Relaxed structures: Fm-3m Pt(111) on P-3m1 Ag2F(01-11)

11 cells of Pt(111) on 4 of Ag2F(01-11), with [2-31] along [10-1-1]; the film is strained by +4.6% and −3.6% in the plane and −0.7% along its normal. The learned potential PET-MAD placed the film on the substrate, for up to three pairs of terminations. DFT then relaxed up to 6 Å on each side of the interface, with the rest of the substrate held and the rest of the film rigid, and the same atoms of each slab alone.

The interface (Ag40F20Pt66), relaxed in r2SCAN+rVV10:
126
Lattice="4.4547 6.2661 0 -7.4245 6.2661 0 0 0 38.4" pbc="T T F"
F -2.966 4.149 7.53
F 0.004 4.149 7.53
F -4.451 10.415 7.53
F -1.481 10.415 7.53
Ag -4.455 6.084 7.678
Ag -1.485 6.084 7.678
Ag 1.485 6.084 7.678
Ag -2.97 12.35 7.678
Ag -1.491 2.232 7.755
Ag 1.479 2.232 7.755
Ag -2.976 8.498 7.755
Ag -0.006 8.498 7.755
Ag -5.939 5.103 9.991
Ag -2.969 5.103 9.991
Ag 0 5.103 9.991
Ag 2.97 5.103 9.991
Ag -0.006 1.238 10.112
F -1.48 3.204 10.078
F 1.49 3.204 10.078
Ag -4.461 7.504 10.112
Ag -1.491 7.504 10.112
Ag 1.479 7.504 10.112
F -2.965 9.47 10.078
F 0.005 9.47 10.078
Ag -4.455 4.062 12.34
Ag -1.485 4.062 12.34
Ag 1.485 4.062 12.34
Ag -2.97 10.328 12.34
F 0 2.111 12.402
F -4.455 8.377 12.402
F -1.485 8.377 12.402
F 1.485 8.377 12.402
Ag -5.94 6.427 12.464
Ag -2.97 6.427 12.464
Ag 0 6.427 12.464
Ag 2.97 6.427 12.464
Ag -2.997 2.954 14.712
Ag 0.002 2.954 14.657
F -5.92 7.333 14.713
F -3.011 7.323 14.689
F -0.006 7.32 14.712
F 2.972 7.33 14.687
Ag -4.473 9.242 14.736
Ag -1.478 9.204 14.687
Ag -4.468 5.339 14.846
Ag -1.517 5.331 14.77
Ag 1.479 5.339 14.77
Ag -2.959 11.586 14.774
F -2.921 12.488 16.845
F -1.549 6.24 16.858
F 1.487 6.191 16.879
Ag -1.445 1.778 17.038
F -4.477 6.208 17.041
Ag -0.087 4.3 17.076
Ag -3.038 8.111 17.05
Ag -2.984 4.147 17.235
Ag -0.018 8.019 17.227
Ag -5.973 8.181 17.172
Ag -1.458 10.456 17.164
Ag 3.029 4.308 17.288
Pt -0.068 9.647 19.545
Pt 0.316 1.053 19.627
Pt -2.11 2.227 19.617
Pt -4.645 6.202 19.595
Pt -4.779 9.002 19.565
Pt 0.221 3.9 19.686
Pt -2.2 5.073 19.685
Pt 2.488 5.658 19.689
Pt 0.061 6.722 19.706
Pt -2.315 7.931 19.658
Pt -2.53 10.754 19.655
Pt -0.508 2.446 21.909
Pt -2.93 3.604 21.889
Pt 1.808 4.156 21.904
Pt -5.334 4.761 21.864
Pt -0.612 5.304 21.944
Pt 4.11 5.881 21.912
Pt -3.036 6.474 21.898
Pt 1.679 7.033 21.922
Pt -5.481 7.593 21.869
Pt -0.748 8.195 21.898
Pt -3.204 9.3 21.902
Pt -1.184 1.011 24.131
Pt 1.113 2.716 24.109
Pt -1.322 3.859 24.122
Pt -3.748 5.016 24.11
Pt 0.975 5.573 24.135
Pt -6.176 6.148 24.116
Pt -1.455 6.726 24.126
Pt -3.884 7.853 24.115
Pt 0.843 8.429 24.115
Pt -1.582 9.584 24.105
Pt -4.021 10.699 24.119
Pt 0.399 1.265 26.329
Pt -2.03 2.404 26.329
Pt 0.264 4.113 26.329
Pt -2.166 5.252 26.329
Pt 2.559 5.822 26.329
Pt -4.595 6.391 26.329
Pt 0.129 6.961 26.329
Pt -2.301 8.1 26.329
Pt -4.73 9.24 26.329
Pt -0.006 9.809 26.329
Pt -2.435 10.949 26.329
Pt -0.452 2.613 28.558
Pt -2.882 3.752 28.558
Pt 1.842 4.322 28.558
Pt -5.312 4.891 28.558
Pt -0.587 5.461 28.558
Pt 4.137 6.031 28.558
Pt -3.017 6.6 28.558
Pt 1.707 7.17 28.558
Pt -5.447 7.74 28.558
Pt -0.722 8.309 28.558
Pt -3.152 9.448 28.558
Pt -1.173 1.104 30.826
Pt 1.122 2.813 30.826
Pt -1.308 3.952 30.826
Pt -3.738 5.092 30.826
Pt 0.987 5.661 30.826
Pt -6.168 6.231 30.826
Pt -1.443 6.801 30.826
Pt -3.873 7.94 30.826
Pt 0.852 8.51 30.826
Pt -1.578 9.649 30.826
Pt -4.008 10.788 30.826

The strained slab of Fm-3m Pt(111) alone (Pt66), relaxed in r2SCAN+rVV10:
66
Lattice="4.4547 6.2661 0 -7.4245 6.2661 0 0 0 25.6" pbc="T T F"
Pt 0.322 1.002 7.246
Pt -2.108 2.142 7.246
Pt 0.188 3.852 7.246
Pt -2.244 4.988 7.246
Pt 2.482 5.56 7.246
Pt -4.673 6.129 7.246
Pt 0.052 6.698 7.246
Pt -2.378 7.838 7.246
Pt -4.808 8.976 7.246
Pt -0.083 9.547 7.246
Pt -2.513 10.686 7.246
Pt -0.5 2.397 9.498
Pt -2.93 3.535 9.499
Pt 1.795 4.106 9.499
Pt -5.359 4.675 9.499
Pt -0.635 5.244 9.499
Pt 4.09 5.814 9.499
Pt -3.065 6.384 9.498
Pt 1.66 6.953 9.499
Pt -5.494 7.523 9.499
Pt -0.77 8.092 9.499
Pt -3.2 9.232 9.499
Pt 1.096 2.657 11.707
Pt -1.334 3.796 11.707
Pt -3.764 4.935 11.707
Pt 0.961 5.505 11.707
Pt -6.193 6.075 11.707
Pt -1.469 6.644 11.707
Pt 3.256 7.214 11.707
Pt -3.898 7.784 11.707
Pt 0.826 8.353 11.707
Pt -1.604 9.493 11.707
Pt -4.034 10.632 11.707
Pt 0.382 1.191 13.913
Pt -2.048 2.33 13.913
Pt 0.246 4.039 13.913
Pt -2.183 5.179 13.913
Pt 2.541 5.748 13.913
Pt -4.613 6.318 13.913
Pt 0.112 6.888 13.913
Pt -2.318 8.027 13.913
Pt -4.748 9.166 13.913
Pt -0.023 9.736 13.913
Pt -2.453 10.875 13.913
Pt -0.47 2.539 16.141
Pt -2.9 3.679 16.141
Pt 1.825 4.248 16.141
Pt -5.33 4.818 16.141
Pt -0.605 5.388 16.141
Pt 4.119 5.957 16.141
Pt -3.035 6.527 16.141
Pt 1.69 7.096 16.141
Pt -5.465 7.666 16.141
Pt -0.74 8.236 16.141
Pt -3.17 9.375 16.141
Pt -1.191 1.031 18.41
Pt 1.104 2.74 18.41
Pt -1.326 3.879 18.41
Pt -3.756 5.018 18.41
Pt 0.969 5.588 18.41
Pt -6.186 6.157 18.41
Pt -1.461 6.727 18.41
Pt -3.891 7.867 18.41
Pt 0.834 8.436 18.41
Pt -1.596 9.575 18.41
Pt -4.026 10.715 18.41
